Relaxed structures from a DFT study of these cases:
- an O vacancy with 2 N in place of 2 O beside it near the interface of amorphous HfO2 on amorphous InGa3Zn2O8
- an O vacancy near the interface of amorphous HfO2 on amorphous InGa3Zn2O8

They can include metastable forms and reference structures, such as a clean host or a free molecule. Learned potentials proposed many of the starting structures, and made any amorphous part.

A periodic cell (Ga30Hf40In10N2O157Zn20, charge +2), relaxed in r2SCAN:
259
Lattice="11 0 0 0 11 0 0 0 25.96" pbc="T T T"
Ga 0.867 4.909 0.221
O 0.606 1.436 0.478
Ga 1.842 9.371 0.573
O 4.561 5.731 0.749
O 4.401 10.961 0.651
O 0.612 8.027 0.805
O 3.486 8.463 0.918
Zn 4.845 1.867 0.968
O 10.28 5.852 0.993
In 9.672 2.454 1.052
O 7.693 9.977 1.34
O 1.861 5.608 1.68
O 7.238 5.865 1.727
Zn 7.29 0.856 1.763
Zn 7.145 7.971 1.792
In 9.786 9.876 1.863
O 1.015 10.385 1.925
O 3.209 1.988 2.095
Zn 5.762 4.578 2.086
Ga 4.562 9.787 2.111
Ga 1.418 1.349 2.182
O 6.247 2.628 2.157
Ga 0.499 6.833 2.313
O 9.123 7.833 2.329
Zn 2.717 3.865 2.364
In 3.486 6.829 2.448
O 9.338 0.91 2.497
O 0.841 3.184 2.58
O 8.91 3.691 2.552
Ga 8.947 5.558 2.567
O 5.322 8.11 2.817
O 5.796 0.078 3.03
O 1.683 7.905 3.242
O 4.172 4.808 3.314
O 3.346 10.199 3.442
O 10.623 5.807 3.6
Zn 4.087 1.045 3.677
Zn 7.569 2.876 3.663
Ga 1.484 9.74 3.715
O 1.161 0.782 4.049
O 10.302 9.701 4.036
Ga 0.373 4.181 4.087
O 8.187 6.08 4.287
In 10.069 0.852 4.542
In 9.098 7.967 4.494
Ga 6.741 10.66 4.532
O 3.658 6.959 4.68
Ga 5.533 7.868 4.683
O 7.146 8.899 4.72
O 8.004 0.997 4.997
O 10.329 2.993 5.065
O 6.625 3.619 5.114
Ga 3.66 5.085 5.107
O 3.651 2.099 5.165
O 1.829 4.73 5.156
Ga 7.292 5.226 5.612
O 1.671 9.473 5.593
O 5.895 6.403 5.729
Ga 2.79 8.082 5.857
O 5.819 0.25 6.015
In 1.939 1.241 5.98
Zn 5.096 2.85 6.143
O 4.572 8.726 6.275
O 9.818 7.868 6.441
O 10.81 0.364 6.593
Zn 0.021 9.352 6.64
Ga 7.413 1.078 6.831
O 4.093 4.499 6.837
Ga 10.453 3.293 6.875
Zn 1.631 5.242 7.114
Ga 4.7 10.352 7.173
O 1.179 2.706 7.271
O 10.725 5.041 7.313
O 8.083 5.234 7.305
O 2.076 7.212 7.289
O 3.037 0.148 7.425
Zn 5.575 7.281 7.39
Ga 9.524 6.439 7.549
O 6.296 2.333 7.596
O 9.088 2.288 7.645
O 8.282 10.72 7.815
Ga 9.894 0.558 8.268
O 7.123 7.737 8.398
In 7.661 3.612 8.675
O 0.301 9.862 8.706
O 5.751 10.49 8.665
Ga 4.246 4.611 8.759
O 4.484 6.621 8.852
Ga 7.349 9.462 8.948
Ga 2.129 10.384 8.858
Zn 1.863 2.521 9.003
Ga 2.733 7.306 9.04
O 2.384 5.277 9.132
O 3.447 9.156 9.226
Zn 5.413 1.433 9.261
O 3.832 2.798 9.284
O 9.98 7.004 9.257
O 6.002 4.632 9.588
O 1.958 0.78 10.042
O 9.825 1.007 10.105
O 7.087 2.032 10.102
Ga 10.66 8.616 10.054
In 6.229 6.701 10.162
O 8.823 9.367 10.245
O 1.454 7.787 10.313
O 0.682 3.294 10.359
O 8.741 4.196 10.492
Ga 9.394 5.924 10.667
O 6.168 8.877 10.745
Ga 4.52 9.768 10.711
Ga 1.554 4.866 10.755
O 4.777 0.571 10.968
Zn 0.463 0.304 11.107
Ga 8.194 0.931 11.06
O 7.993 6.87 11.309
In 3.387 2.021 11.361
Zn 6.948 3.518 11.505
N 0.023 5.68 11.616
In 10.148 2.968 11.737
O 3.028 4.096 11.672
Ga 7.808 8.802 11.765
O 0.18 9.474 11.837
O 5.015 6.669 11.875
O 3.389 9.217 12.123
Ga 1.741 8.167 12.18
O 10.978 6.989 12.335
O 7.598 10.7 12.274
O 8.235 2.238 12.503
Ga 4.171 5.216 12.553
O 10.766 1.118 12.699
O 5.678 4.038 12.773
O 2.447 6.495 12.926
O 2.6 1.057 13.001
O 0.641 3.554 13.272
Zn 5.699 7.739 13.254
Zn 10.259 10.319 13.417
O 7.525 8.245 13.52
Hf 0.45 5.49 13.73
Zn 3.182 10.278 13.701
Hf 7.204 0.772 14.069
Hf 1.15 1.805 14.17
O 1.834 8.632 14.293
O 5.439 1.907 14.42
O 4.218 5.332 14.483
Zn 8.428 6.893 14.516
N 9.648 5.454 14.584
O 8.799 10.632 14.69
Hf 3.14 7.075 14.836
Hf 5.579 3.919 14.88
O 4.878 8.127 14.918
O 0.421 10.987 15.103
O 6.016 10.653 15.329
O 8.06 2.106 15.359
O 10.601 2.39 15.439
O 1.596 5.762 15.396
O 2.512 2.387 15.554
O 7.096 4.914 15.647
O 3.172 10.643 15.596
Hf 9.157 3.907 15.797
Hf 9.636 0.81 16.107
Hf 4.522 1.121 16.103
O 7.82 7.651 16.301
Hf 1.405 9.571 16.253
Hf 6.151 8.922 16.484
O 4.853 3.277 16.631
O 2.618 7.726 16.737
O 10.886 7.954 16.661
O 0.114 4.215 17.005
Hf 0.916 6.284 17.248
Hf 1.91 3.102 17.311
O 5.389 7.203 17.482
O 10.309 10.372 17.465
O 5.88 1.121 17.616
O 8.659 4.503 17.594
Hf 7.015 5.844 17.6
Hf 9.174 8.495 17.755
O 7.604 9.822 17.755
O 9.337 1.845 17.884
O 3.381 1.792 18.002
O 2.157 10.078 17.986
O 2.334 4.918 18.143
O 5.035 9.649 18.086
O 0.829 1.925 18.523
Hf 3.709 8.086 18.512
Hf 5.269 2.82 18.708
O 6.07 4.666 18.822
O 8.262 6.934 18.763
Hf 10.133 3.66 18.864
O 10.81 5.775 18.941
O 1.671 7.509 19.057
Hf 10.094 0.476 19.221
Hf 6.439 10.958 19.245
Hf 2.716 0.447 19.423
O 10.178 8.467 19.536
O 6.928 2.086 19.76
O 3.874 6.508 19.811
O 4.659 0.931 20.047
Hf 1.784 5.65 20.063
O 8.407 10.784 20.101
O 8.853 4.515 20.169
O 3.269 9.453 20.161
O 0.777 10.859 20.218
O 4.337 3.501 20.435
O 0.735 3.925 20.36
O 9.844 2.108 20.485
Hf 9.482 6.476 20.46
Hf 0.95 8.819 20.579
O 6.178 9.766 20.982
O 2.381 1.699 21.126
Hf 7.681 3.217 21.248
Hf 4.697 5.35 21.314
O 0.42 6.82 21.329
O 8.112 7.699 21.337
Hf 0.547 2.299 21.58
O 6.664 4.928 21.796
Hf 8.139 9.638 21.825
O 2.646 5.581 21.865
Hf 4.398 9.069 21.918
Hf 4.254 2.037 21.996
O 10.322 9.488 21.956
O 5.325 7.201 22.103
O 2.298 8.465 22.198
O 9.142 5.66 22.42
O 6.264 2.164 22.484
O 4.215 10.994 22.537
O 4.273 3.989 22.938
Hf 7.275 6.671 22.935
O 8.721 2.836 22.959
O 0.498 3.491 23.175
Hf 1.642 6.813 23.165
O 0.455 0.957 23.276
O 7.284 8.685 23.515
O 8.7 10.78 23.5
Hf 10.677 10.177 23.778
Hf 9.658 4.417 23.913
O 0.328 8.235 24.019
O 3.186 1.765 24.059
O 4.303 8.954 24.053
Hf 7.138 2.189 24.39
O 3.139 6.373 24.448
O 0.322 5.824 24.548
O 5.84 5.932 24.467
O 6.097 0.318 24.637
Hf 3.942 10.903 24.578
Hf 1.288 2.212 24.719
O 8.549 6.474 24.696
Hf 4.17 4.479 24.84
O 1.936 10.364 25.004
O 8.071 3.885 25.127
Hf 7.513 9.977 25.171
O 5.462 3 25.4
Hf 4.692 7.465 25.364
Hf 10.186 7.388 25.453
O 9.614 9.434 25.544
O 10.695 3.541 25.563
O 2.355 3.847 25.578
Zn 7.239 5.471 25.828
O 8.21 1.24 25.885
O 6.37 8.353 25.95

A periodic cell (Ga30Hf40In10N2O157Zn20, charge +2), relaxed in r2SCAN:
259
Lattice="11 0 0 0 11 0 0 0 25.96" pbc="T T T"
O 6.291 8.39 0.007
Ga 0.847 4.91 0.187
O 0.617 1.446 0.504
Ga 1.812 9.397 0.568
O 4.37 10.965 0.66
O 4.522 5.748 0.766
O 0.531 8.095 0.836
O 3.436 8.47 0.927
Zn 4.835 1.869 0.951
O 10.264 5.861 0.97
In 9.71 2.447 1.087
O 7.704 9.972 1.327
O 1.835 5.617 1.648
O 7.224 5.859 1.719
Zn 7.296 0.85 1.753
Zn 7.129 7.968 1.773
In 9.792 9.846 1.864
O 1.017 10.398 1.944
Zn 5.731 4.583 2.047
O 3.213 2 2.107
O 6.228 2.629 2.143
Ga 4.556 9.782 2.106
Ga 1.434 1.346 2.205
Zn 2.699 3.879 2.327
Ga 0.482 6.834 2.296
O 9.091 7.821 2.35
O 9.341 0.886 2.507
In 3.469 6.825 2.45
O 0.831 3.178 2.59
O 8.905 3.688 2.554
Ga 8.938 5.558 2.553
O 5.312 8.105 2.813
O 5.811 0.069 3.029
O 1.677 7.888 3.24
O 4.158 4.796 3.308
O 3.356 10.197 3.448
Zn 7.535 2.888 3.63
O 10.62 5.801 3.588
Zn 4.109 1.05 3.667
Ga 1.504 9.723 3.712
O 1.17 0.768 4.061
Ga 0.381 4.184 4.097
O 10.313 9.674 4.067
O 8.185 6.051 4.286
In 10.076 0.854 4.537
In 9.092 7.937 4.5
Ga 6.747 10.635 4.531
O 3.663 6.951 4.682
Ga 5.534 7.834 4.673
O 7.141 8.869 4.735
O 8.018 0.954 5.022
O 10.353 2.988 5.085
O 6.611 3.583 5.11
Ga 3.679 5.072 5.104
O 3.676 2.03 5.205
O 1.845 4.723 5.157
Ga 7.302 5.182 5.603
O 1.709 9.46 5.598
O 5.884 6.343 5.707
Ga 2.816 8.061 5.884
O 5.832 0.213 6.03
In 1.964 1.151 5.992
Zn 5.108 2.818 6.162
O 4.599 8.694 6.295
O 9.854 7.817 6.439
Zn 0 9.352 6.539
O 10.828 0.349 6.571
Ga 7.42 1.014 6.843
Ga 10.54 3.251 6.893
O 4.056 4.46 6.855
Zn 1.71 5.203 7.133
Ga 4.718 10.319 7.195
O 1.254 2.64 7.293
O 8.142 5.163 7.271
O 2.147 7.171 7.324
O 10.806 4.995 7.354
Zn 5.646 7.255 7.368
O 3.046 0.085 7.48
Ga 9.565 6.372 7.536
O 6.356 2.321 7.598
O 9.193 2.263 7.708
O 8.326 10.692 7.829
Ga 9.947 0.524 8.277
O 7.226 7.674 8.338
In 7.768 3.579 8.686
O 0.294 9.863 8.663
O 5.794 10.483 8.666
Ga 4.305 4.593 8.77
O 4.58 6.566 8.82
Ga 7.373 9.403 8.929
Ga 2.168 10.251 8.902
Zn 1.948 2.353 9.006
Ga 2.836 7.262 9.068
Zn 5.491 1.472 9.258
O 3.867 2.796 9.338
O 2.462 5.297 9.255
O 10.004 6.904 9.255
O 3.555 9.1 9.277
O 6.094 4.571 9.57
Ga 10.572 8.575 9.87
O 1.988 0.616 10.119
O 7.226 1.97 10.078
In 6.346 6.628 10.141
O 9.908 0.901 10.162
O 1.454 7.937 10.192
O 8.848 9.349 10.226
O 0.818 3.148 10.382
O 8.895 4.154 10.562
O 6.305 8.82 10.609
Ga 4.704 9.806 10.685
Ga 1.575 4.756 10.803
Ga 9.59 5.881 10.807
O 4.876 0.623 10.93
Ga 8.225 0.791 11.062
Zn 0.515 0.016 11.172
O 8.115 6.816 11.333
In 3.425 1.974 11.404
Zn 7.137 3.43 11.516
In 10.227 2.712 11.643
N 0.252 5.838 11.709
O 5.016 6.564 11.765
Ga 7.83 8.715 11.777
O 3.003 4.03 11.861
Ga 1.212 7.577 11.996
O 0.011 9.088 11.954
O 4.049 9.201 12.3
O 7.613 10.606 12.303
O 8.329 2.094 12.512
Ga 4.39 5.058 12.499
O 10.849 0.877 12.731
O 5.77 3.824 12.713
O 2.651 0.909 12.988
O 2.319 6.514 13.065
Zn 5.396 8.004 13.066
O 0.491 3.381 13.301
O 7.296 8.193 13.466
Zn 10.276 10.105 13.515
Zn 3.201 10.09 13.71
Hf 0.655 5.286 13.792
Hf 7.27 0.679 14.118
Hf 1.223 1.621 14.183
O 9.975 6.411 14.224
O 4.442 5.332 14.388
Zn 8.046 6.773 14.485
O 1.923 8.587 14.455
O 5.546 1.984 14.67
O 8.82 10.525 14.747
Hf 5.85 3.978 14.857
O 7.665 4.802 14.891
Hf 3.191 6.995 14.922
O 4.892 8.037 14.985
O 0.451 10.86 15.114
O 6.016 10.596 15.307
O 8.224 1.993 15.367
O 1.895 5.431 15.442
N 10.288 5.524 15.379
O 2.672 2.332 15.476
O 10.851 2.283 15.615
O 3.182 10.579 15.593
Hf 9.198 3.781 15.934
Hf 9.738 0.713 16.146
Hf 4.502 0.974 16.108
O 7.726 7.472 16.347
Hf 1.399 9.424 16.292
Hf 6.133 8.836 16.472
O 10.865 7.939 16.687
O 2.553 7.607 16.787
O 5.655 4.08 16.895
Hf 0.697 6.098 17.033
Hf 1.815 3.02 17.189
O 10.976 4.064 17.165
O 10.312 10.297 17.503
O 5.919 1.244 17.572
O 8.411 4.369 17.614
O 5.341 7.22 17.592
O 7.604 9.758 17.726
Hf 6.797 5.768 17.85
Hf 9.127 8.395 17.768
O 9.422 1.807 17.895
O 3.524 1.985 17.868
O 5.01 9.729 17.986
O 2.263 10.031 17.969
O 2.201 4.818 18.091
O 1.039 1.704 18.467
Hf 3.61 8.16 18.531
Hf 5.318 2.918 18.737
O 8.19 6.885 18.826
O 10.736 5.795 18.911
Hf 10.037 3.65 18.985
O 1.621 7.597 19.141
Hf 6.39 10.974 19.176
Hf 10.075 0.384 19.254
Hf 2.688 0.514 19.332
O 6.022 4.875 19.408
O 10.092 8.48 19.562
O 3.782 6.505 19.73
O 6.917 2.174 19.759
O 4.647 0.958 19.958
Hf 1.743 5.675 19.955
O 8.335 10.813 20.082
O 3.275 9.502 20.178
O 0.784 10.828 20.211
O 0.681 3.898 20.328
O 8.805 4.544 20.251
O 4.254 3.454 20.423
O 9.893 2.056 20.452
Hf 9.45 6.519 20.503
Hf 0.927 8.817 20.616
O 6.13 9.776 20.911
O 2.369 1.652 21.121
Hf 4.704 5.355 21.197
Hf 7.566 3.288 21.315
O 0.367 6.813 21.338
O 8.068 7.72 21.378
Hf 0.559 2.28 21.574
O 2.615 5.579 21.776
Hf 8.058 9.669 21.813
Hf 4.382 9.083 21.907
O 10.247 9.518 21.945
Hf 4.219 2.044 21.995
O 6.611 4.934 21.983
O 5.276 7.201 22.047
O 2.285 8.454 22.191
O 4.244 0.008 22.544
O 6.231 2.157 22.505
O 9.101 5.704 22.492
O 8.719 2.813 22.916
O 4.229 3.989 22.902
Hf 7.209 6.707 22.975
Hf 1.63 6.782 23.112
O 0.511 3.48 23.165
O 0.418 0.958 23.281
O 7.117 8.761 23.476
O 8.639 10.791 23.498
Hf 10.625 10.18 23.764
Hf 9.678 4.371 23.861
O 3.173 1.767 24.047
O 0.327 8.248 23.994
O 4.24 8.957 24.057
Hf 7.126 2.208 24.409
O 3.102 6.357 24.432
O 0.288 5.822 24.518
O 5.783 5.963 24.49
Hf 3.935 10.905 24.578
O 6.082 0.348 24.69
Hf 1.283 2.185 24.727
O 8.442 6.684 24.748
Hf 4.147 4.487 24.79
O 8.046 3.961 25.036
O 1.918 10.41 25.014
Hf 7.478 9.965 25.159
O 5.451 3.026 25.397
Hf 10.177 7.398 25.419
Hf 4.627 7.475 25.375
O 9.587 9.451 25.515
O 10.675 3.529 25.551
O 2.338 3.842 25.564
Zn 7.232 5.513 25.812
O 8.213 1.308 25.907

A periodic cell (Ga30Hf40In10N2O157Zn20, charge +1, net moment 1 μB), relaxed in r2SCAN:
259
Lattice="11 0 0 0 11 0 0 0 25.96" pbc="T T T"
Ga 0.891 4.816 0.226
O 0.65 1.307 0.365
Ga 1.854 9.314 0.556
O 4.564 5.702 0.73
O 4.325 10.971 0.664
O 0.622 7.974 0.793
O 3.507 8.431 0.912
Zn 4.8 1.872 1.001
O 10.293 5.796 0.973
In 9.747 2.428 1.085
O 7.696 9.955 1.328
Zn 7.295 0.846 1.716
O 1.869 5.492 1.7
O 7.219 5.85 1.708
Zn 7.12 7.954 1.796
In 9.796 9.831 1.826
O 1.049 10.338 1.915
Ga 1.42 1.285 2.111
Zn 5.759 4.559 2.109
Ga 4.535 9.759 2.099
O 3.178 2.013 2.17
O 6.25 2.604 2.151
Ga 0.537 6.759 2.285
O 9.088 7.787 2.308
O 0.615 3.035 2.362
O 9.347 0.863 2.474
Ga 8.924 5.582 2.537
In 3.494 6.764 2.463
O 8.915 3.701 2.559
Zn 2.672 3.826 2.708
O 5.269 8.068 2.856
O 5.784 0.048 2.998
O 1.723 7.853 3.175
O 4.274 4.906 3.38
O 3.353 10.15 3.463
Zn 7.59 2.833 3.646
O 10.609 5.787 3.573
Zn 4.066 0.99 3.697
Ga 1.505 9.668 3.716
Ga 0.197 4.058 3.879
O 1.18 0.76 4.036
O 10.328 9.653 3.977
O 8.184 6.067 4.277
In 10.096 0.802 4.508
In 9.098 7.954 4.47
Ga 6.764 10.656 4.484
O 1.929 4.276 4.559
Ga 5.487 7.892 4.707
O 7.137 8.893 4.688
O 8.027 0.997 4.936
O 3.499 6.92 4.867
O 10.261 2.963 5.023
O 6.623 3.571 5.089
Ga 3.491 5.069 5.156
O 3.697 1.955 5.254
Ga 7.228 5.203 5.544
O 1.648 9.395 5.59
O 5.901 6.444 5.719
O 5.887 0.25 5.99
In 1.913 1.224 5.993
Zn 5.083 2.889 6.133
Ga 2.793 8.088 6.079
O 4.602 8.731 6.334
O 9.775 7.921 6.43
O 10.816 0.341 6.563
Zn 0.041 9.341 6.699
Ga 7.456 1.135 6.773
Ga 10.47 3.411 6.793
O 4.095 4.514 6.821
Ga 4.754 10.41 7.141
O 1.091 2.665 7.27
O 7.919 5.236 7.282
O 10.514 5.167 7.259
O 3.049 0.068 7.432
Zn 5.697 7.275 7.404
O 9.095 2.347 7.561
O 6.306 2.35 7.573
Ga 9.091 6.677 7.6
O 2.054 7.514 7.665
O 8.313 10.779 7.782
Zn 0.94 5.969 8.107
Ga 9.917 0.661 8.211
O 7.418 7.707 8.222
In 7.694 3.632 8.661
Ga 4.214 4.682 8.721
O 0.404 9.854 8.687
O 5.781 10.462 8.654
O 4.568 6.696 8.856
Ga 7.444 9.463 8.879
Ga 2.201 10.391 8.93
Zn 1.831 2.592 8.969
Zn 5.445 1.577 9.199
O 3.776 2.904 9.23
O 10.186 6.979 9.156
O 2.408 5.474 9.405
Ga 2.885 7.441 9.39
O 5.997 4.636 9.582
O 3.473 9.234 9.592
O 1.943 0.822 10.03
O 9.883 1.043 10.041
Ga 10.73 8.699 10.027
O 7.177 2.072 10.065
In 6.277 6.648 10.215
O 8.927 9.357 10.161
O 8.854 4.217 10.45
O 0.911 3.256 10.533
O 6.373 8.837 10.501
Ga 9.537 5.939 10.62
O 1.404 7.806 10.566
Ga 4.855 9.948 10.716
O 4.838 0.775 10.84
Ga 8.289 0.961 11.041
Ga 1.71 4.856 11.062
Zn 0.463 0.361 11.163
O 8.11 6.88 11.187
In 3.301 2.021 11.314
Zn 7.062 3.483 11.514
N 0.071 5.623 11.632
Ga 7.9 8.802 11.687
In 10.212 3.043 11.799
O 3.235 4.076 11.783
O 0.115 9.557 11.809
O 4.99 6.741 11.854
O 7.574 10.697 12.162
O 8.28 2.218 12.491
Ga 4.454 5.178 12.546
Ga 1.297 8.122 12.484
O 4.465 9.516 12.456
O 10.768 1.216 12.689
O 5.963 4.139 12.858
O 2.271 6.523 12.912
O 2.583 1.02 12.972
Zn 5.581 8.126 13.179
O 0.691 3.686 13.329
O 7.515 8.238 13.402
O 10.709 7.686 13.512
Zn 10.244 9.694 13.651
Zn 3.376 10.373 13.713
Hf 0.251 5.664 13.799
Hf 7.203 0.683 14.029
Hf 1.111 1.825 14.116
O 2.118 8.774 14.168
O 5.451 1.88 14.418
O 4.184 5.261 14.43
Zn 8.423 6.897 14.414
N 9.424 5.271 14.499
O 8.783 10.535 14.655
Hf 3.157 7.019 14.768
Hf 5.559 3.873 14.919
O 4.933 7.966 15
O 0.417 10.892 15.067
O 8.055 1.994 15.34
O 6.023 10.595 15.319
O 10.594 2.33 15.417
O 1.536 5.825 15.373
O 2.5 2.336 15.546
O 3.21 10.643 15.659
Hf 9.107 3.796 15.81
O 7.042 4.79 15.773
Hf 9.65 0.723 16.052
Hf 4.553 1.09 16.127
Hf 1.505 9.564 16.228
O 7.849 7.599 16.271
Hf 6.161 8.849 16.478
O 4.814 3.235 16.665
O 2.664 7.712 16.694
O 10.92 7.927 16.666
O 0.15 4.179 16.985
Hf 1.935 3.062 17.296
Hf 0.954 6.272 17.262
O 10.276 10.331 17.457
O 5.918 1.09 17.621
O 8.698 4.473 17.611
Hf 7.036 5.789 17.637
O 5.436 7.16 17.557
Hf 9.196 8.445 17.739
O 9.363 1.814 17.832
O 7.605 9.752 17.769
O 3.394 1.731 18.01
O 2.117 10.052 18
O 2.373 4.888 18.123
O 5.027 9.619 18.066
O 0.838 1.892 18.52
Hf 3.74 8.033 18.507
Hf 5.281 2.766 18.731
Hf 10.167 3.628 18.843
O 8.299 6.895 18.767
O 6.094 4.609 18.863
O 10.843 5.735 18.94
O 1.706 7.466 19.04
Hf 10.111 0.453 19.181
Hf 6.467 10.902 19.238
Hf 2.739 0.403 19.432
O 10.21 8.421 19.526
O 6.952 2.035 19.765
O 3.892 6.459 19.819
O 4.687 0.888 20.045
Hf 1.817 5.602 20.057
O 3.288 9.41 20.15
O 8.438 10.744 20.092
O 8.889 4.478 20.174
O 0.78 10.836 20.221
O 0.777 3.875 20.339
O 4.341 3.452 20.445
O 9.845 2.08 20.459
Hf 9.513 6.437 20.456
Hf 0.966 8.787 20.564
O 6.204 9.716 20.969
O 2.41 1.649 21.118
Hf 7.714 3.171 21.239
Hf 4.724 5.298 21.317
O 0.451 6.778 21.314
O 8.142 7.662 21.335
Hf 0.563 2.236 21.537
O 6.692 4.881 21.799
Hf 8.171 9.6 21.817
O 2.667 5.528 21.867
Hf 4.421 9.019 21.91
Hf 4.277 1.989 22.006
O 10.35 9.44 21.952
O 5.351 7.156 22.087
O 2.32 8.419 22.186
O 9.167 5.628 22.423
O 6.285 2.115 22.486
O 4.248 10.943 22.529
O 4.303 3.946 22.945
Hf 7.294 6.634 22.928
O 8.736 2.779 22.954
O 0.49 3.438 23.122
O 0.488 0.896 23.226
Hf 1.656 6.764 23.155
O 7.29 8.654 23.504
O 8.731 10.729 23.499
Hf 10.715 10.128 23.777
Hf 9.676 4.361 23.894
O 3.203 1.698 24.028
O 0.331 8.174 23.998
O 4.333 8.908 24.038
Hf 7.144 2.162 24.399
O 3.15 6.346 24.441
O 0.341 5.763 24.542
O 5.851 5.909 24.453
Hf 3.95 10.849 24.572
O 6.105 0.274 24.668
Hf 1.299 2.171 24.661
O 8.546 6.463 24.694
Hf 4.179 4.447 24.847
O 1.952 10.251 24.953
O 8.06 3.876 25.085
Hf 7.533 9.936 25.157
O 5.457 2.959 25.409
Hf 10.204 7.325 25.436
Hf 4.702 7.424 25.361
O 10.704 3.473 25.529
O 2.358 3.8 25.498
O 9.638 9.387 25.546
Zn 7.239 5.444 25.817
O 8.239 1.233 25.878
O 6.368 8.334 25.955
